Relaxed structures: Si0.28125Ge0.71875/Si0.4375Ge0.5625 on Si(001)

Each layer is strained to the substrate's lattice, and an alloy is one quasirandom cell.

A superlattice of the two layers (Ge60Si36), relaxed in r2SCAN:
96
Lattice="7.682 0 0 0 7.682 0 0 0 33.9637" pbc="T T T"
Si 0.006 0.001 0.716
Ge 3.838 0.015 0.747
Si 3.845 3.831 0.681
Ge 7.68 3.845 0.66
Si 1.889 0.021 2.119
Ge 1.941 3.82 2.101
Ge 5.743 3.848 2.1
Si 5.795 7.678 2.097
Si 1.915 1.899 3.505
Ge 5.767 1.889 3.515
Ge 1.893 5.785 3.523
Ge 5.792 5.795 3.535
Ge 0.032 1.914 4.945
Ge 3.81 1.904 4.936
Si 0.007 5.769 4.954
Ge 3.837 5.776 4.951
Ge 3.838 3.842 6.382
Ge 0.005 3.872 6.362
Ge 0.032 7.652 6.396
Ge 3.809 7.68 6.416
Ge 1.913 3.856 7.833
Ge 5.77 3.853 7.828
Si 1.921 7.667 7.831
Ge 5.761 7.671 7.827
Ge 1.917 1.889 9.231
Ge 5.765 1.918 9.258
Ge 1.922 5.794 9.286
Ge 5.761 5.766 9.314
Ge 0.007 1.88 10.697
Ge 3.834 1.937 10.7
Si 3.829 5.749 10.705
Si 0.011 5.797 10.702
Ge 0.015 3.863 12.07
Si 3.825 3.869 12.086
Si 0.005 7.658 12.121
Ge 3.836 7.654 12.128
Si 1.893 0.012 13.511
Ge 1.938 3.828 13.53
Ge 5.743 3.855 13.482
Si 5.789 7.67 13.487
Si 1.917 1.885 14.905
Ge 5.762 1.892 14.891
Ge 1.888 5.8 14.944
Ge 5.793 5.791 14.93
Ge 0.021 1.885 16.334
Ge 3.817 1.9 16.327
Ge 3.845 5.777 16.35
Si 7.677 5.791 16.371
Ge 0.003 3.857 17.741
Ge 3.861 0 17.813
Ge 3.837 3.837 17.774
Si 7.661 7.663 17.766
Ge 1.906 3.861 19.22
Ge 5.775 3.852 19.211
Ge 1.88 7.661 19.198
Si 5.798 7.666 19.18
Ge 5.777 1.877 20.622
Si 1.887 5.769 20.621
Si 5.795 5.796 20.579
Ge 1.907 1.913 20.655
Si 3.851 1.905 22.016
Ge 3.851 5.773 21.961
Si 7.671 5.793 21.985
Si 7.674 1.888 22.052
Ge 3.842 0.012 23.436
Ge 3.873 3.824 23.407
Ge 7.65 3.857 23.38
Si 7.68 7.664 23.408
Ge 1.908 3.861 24.826
Si 5.775 3.863 24.825
Si 1.888 7.658 24.798
Si 5.793 7.66 24.799
Ge 1.88 1.878 26.228
Ge 5.801 1.913 26.196
Si 1.91 5.797 26.197
Si 5.771 5.77 26.17
Ge 3.85 1.91 27.629
Ge 3.848 5.774 27.566
Ge 7.673 5.799 27.6
Si 7.67 1.888 27.658
Si 7.65 0.014 29.047
Ge 7.681 3.829 29.014
Ge 3.842 3.861 29.043
Ge 3.875 7.663 29.066
Ge 1.891 7.663 30.449
Ge 1.907 3.868 30.484
Ge 5.775 3.868 30.487
Si 5.79 7.658 30.464
Ge 1.921 1.911 31.909
Ge 5.763 1.885 31.887
Si 1.886 5.778 31.881
Si 5.798 5.798 31.874
Ge 3.84 5.758 33.243
Si 3.848 1.927 33.299
Si 7.678 1.885 33.292
Si 0.003 5.803 33.264
